Relaxed structures: Fm-3m Al(111) on P3121 GaPO4(10-12)

10 cells of Al(111) on 1 of GaPO4(10-12), with [1-21] along [1-210]; the film is strained by −0.6% and −1.5% in the plane and +1.0% along its normal. The learned potential PET-MAD placed the film on the substrate, for up to three pairs of terminations. DFT then relaxed up to 6 Å on each side of the interface, with the rest of the substrate held and the rest of the film rigid, and the same atoms of each slab alone.

The interface (Al60Ga18O72P18), relaxed in r2SCAN+rVV10:
168
Lattice="4.8423 0 0 0 13.858 0 0 0 48" pbc="T T F"
O 4.545 3.395 7.236
O 1.042 12.638 8.346
O 3.987 0.604 8.363
P 3.883 3.861 8.451
O 2.362 3.64 8.636
O 4.039 5.474 8.559
O 3.94 10.271 8.9
P 0.245 13.81 9.052
Ga 0.553 11.266 9.397
Ga 1.339 2.66 9.74
O 1.285 0.82 9.781
O 4.514 3.381 9.813
Ga 3.363 6.279 9.938
O 3.338 8.084 9.928
P 3.199 9.589 10.053
O 1.724 10.024 10.073
O 4.498 12.77 10.276
O 1.719 5.833 10.58
O 3.863 10.054 11.378
O 1.839 2.99 11.512
O 4.416 5.927 11.805
Ga 3.556 13.248 11.795
O 3.6 1.192 11.884
P 1.1 6.368 11.859
O 1.146 7.889 11.861
O 1.867 12.585 12.062
P 2.663 2.225 12.526
Ga 0.152 9.248 12.574
O 1.787 5.778 13.091
O 3.561 3.264 13.248
O 4.468 12.459 13.19
Ga 3.517 5.095 13.267
O 1.246 10.503 13.259
P 1.093 12.027 13.271
O 1.773 1.484 13.547
O 4.077 8.337 13.845
O 1.656 12.543 14.598
O 4.194 5.538 14.896
Ga 1.096 1.927 15.176
O 1.139 3.758 15.195
P 3.514 8.853 15.172
O 3.668 10.377 15.184
O 2.047 8.421 15.253
O 4.245 1.305 15.403
P 0.236 4.78 15.891
Ga 2.65 11.709 15.891
O 4.245 8.256 16.378
O 2.047 1.139 16.528
P 3.514 0.708 16.61
O 1.139 5.802 16.586
Ga 1.096 7.633 16.605
O 3.668 13.041 16.597
O 4.194 4.022 16.886
O 1.656 10.875 17.183
O 4.077 1.223 17.937
O 1.773 8.076 18.234
Ga 3.517 4.465 18.515
O 3.561 6.296 18.534
P 1.093 11.391 18.51
O 1.246 12.915 18.523
O 4.468 10.96 18.591
O 1.823 3.843 18.741
Ga 0.229 0.389 19.229
P 2.657 7.318 19.229
O 1.823 10.794 19.717
O 1.246 1.721 19.935
P 1.093 3.246 19.948
O 4.468 3.677 19.867
O 3.561 8.34 19.925
Ga 3.517 10.171 19.944
O 1.773 6.56 20.224
O 4.077 13.413 20.521
O 1.656 3.761 21.275
O 4.194 10.614 21.573
P 3.514 0.071 21.848
O 3.668 1.595 21.861
Ga 1.096 7.004 21.853
O 1.139 8.834 21.872
O 2.044 13.488 21.931
O 4.268 6.353 22.098
Ga 2.617 2.91 22.573
P 0.22 9.845 22.566
O 4.243 13.303 23.054
O 2.058 6.194 23.18
O 3.639 4.219 23.29
P 3.521 5.754 23.302
O 1.103 10.863 23.317
Ga 1.1 12.703 23.272
O 4.123 9.095 23.514
O 1.439 2.148 23.742
O 4.101 6.23 24.639
O 1.832 13.121 24.889
O 1.7 8.496 25.015
O 4.23 2.04 25.131
P 0.859 2.522 25.111
Ga 3.289 9.416 25.078
O 0.974 4.032 25.364
O 3.337 11.19 25.527
P 2.481 12.36 26.036
O 1.584 1.753 26.234
Ga 4.545 5.205 26.16
P 0.989 8.203 26.338
O 4.339 8.521 26.298
Ga 3.373 1.632 26.732
O 1.149 6.712 26.791
O 3.435 13.364 26.794
O 1.424 11.887 27.03
O 1.675 9.079 27.39
Al 3.772 4.943 28.614
Al 1.375 6.359 28.709
Al 3.756 13.311 28.726
Al 1.329 11.918 28.848
Al 3.779 2.238 29.124
Al 1.353 3.658 29.204
Al 1.383 9.158 29.173
Al 1.305 0.803 29.271
Al 3.812 7.676 29.302
Al 3.82 10.582 29.324
Al 4.58 0.831 31.505
Al 2.181 2.224 31.506
Al 4.59 3.623 31.507
Al 2.198 5.017 31.453
Al 4.626 6.342 31.506
Al 2.176 7.748 31.495
Al 2.18 10.542 31.514
Al 4.633 11.953 31.517
Al 2.203 13.275 31.459
Al 4.624 9.141 31.561
Al 2.996 0.833 33.839
Al 0.575 2.219 33.839
Al 2.996 3.605 33.839
Al 0.575 4.99 33.839
Al 2.996 6.376 33.839
Al 0.575 7.762 33.839
Al 2.996 9.148 33.839
Al 0.575 10.534 33.839
Al 2.996 11.919 33.839
Al 0.575 13.305 33.839
Al 1.382 0.833 36.158
Al 3.803 2.219 36.158
Al 1.382 3.605 36.158
Al 3.803 4.99 36.158
Al 1.382 6.376 36.158
Al 3.803 7.762 36.158
Al 1.382 9.148 36.158
Al 3.803 10.534 36.158
Al 1.382 11.919 36.158
Al 3.803 13.305 36.158
Al 4.611 0.828 38.471
Al 2.19 2.214 38.471
Al 4.611 3.6 38.471
Al 2.19 4.986 38.471
Al 4.611 6.372 38.471
Al 2.19 7.757 38.471
Al 4.611 9.143 38.471
Al 2.19 10.529 38.471
Al 4.611 11.915 38.471
Al 2.19 13.301 38.471
Al 3.001 0.822 40.804
Al 0.58 2.208 40.804
Al 3.001 3.594 40.804
Al 0.58 4.98 40.804
Al 3.001 6.366 40.804
Al 0.58 7.751 40.804
Al 3.001 9.137 40.804
Al 0.58 10.523 40.804
Al 3.001 11.909 40.804
Al 0.58 13.295 40.804

The strained slab of Fm-3m Al(111) alone (Al60), relaxed in r2SCAN+rVV10:
60
Lattice="4.8423 0 0 0 13.858 0 0 0 25.6" pbc="T T F"
Al 1.356 0.834 6.995
Al 3.777 2.22 6.995
Al 1.356 3.605 6.995
Al 3.777 4.991 6.995
Al 1.356 6.377 6.995
Al 3.777 7.763 6.995
Al 1.356 9.149 6.995
Al 3.777 10.534 6.995
Al 1.356 11.92 6.995
Al 3.777 13.306 6.995
Al 4.588 0.84 9.327
Al 2.166 2.226 9.327
Al 4.588 3.612 9.327
Al 2.166 4.998 9.327
Al 4.588 6.384 9.327
Al 2.166 7.769 9.327
Al 4.588 9.155 9.327
Al 2.166 10.541 9.327
Al 4.588 11.927 9.327
Al 2.166 13.313 9.327
Al 2.974 0.845 11.64
Al 0.553 2.231 11.64
Al 2.974 3.616 11.64
Al 0.553 5.002 11.64
Al 2.974 6.388 11.64
Al 0.553 7.774 11.64
Al 2.974 9.159 11.64
Al 0.553 10.545 11.64
Al 2.974 11.931 11.64
Al 0.553 13.317 11.64
Al 1.36 0.845 13.96
Al 3.781 2.231 13.96
Al 1.36 3.616 13.96
Al 3.781 5.002 13.96
Al 1.36 6.388 13.96
Al 3.781 7.774 13.96
Al 1.36 9.159 13.96
Al 3.781 10.545 13.96
Al 1.36 11.931 13.96
Al 3.781 13.317 13.96
Al 4.589 0.84 16.272
Al 2.168 2.226 16.272
Al 4.589 3.612 16.272
Al 2.168 4.997 16.272
Al 4.589 6.383 16.272
Al 2.168 7.769 16.272
Al 4.589 9.155 16.272
Al 2.168 10.541 16.272
Al 4.589 11.926 16.272
Al 2.168 13.312 16.272
Al 2.979 0.834 18.605
Al 0.558 2.22 18.605
Al 2.979 3.606 18.605
Al 0.558 4.991 18.605
Al 2.979 6.377 18.605
Al 0.558 7.763 18.605
Al 2.979 9.149 18.605
Al 0.558 10.535 18.605
Al 2.979 11.92 18.605
Al 0.558 13.306 18.605
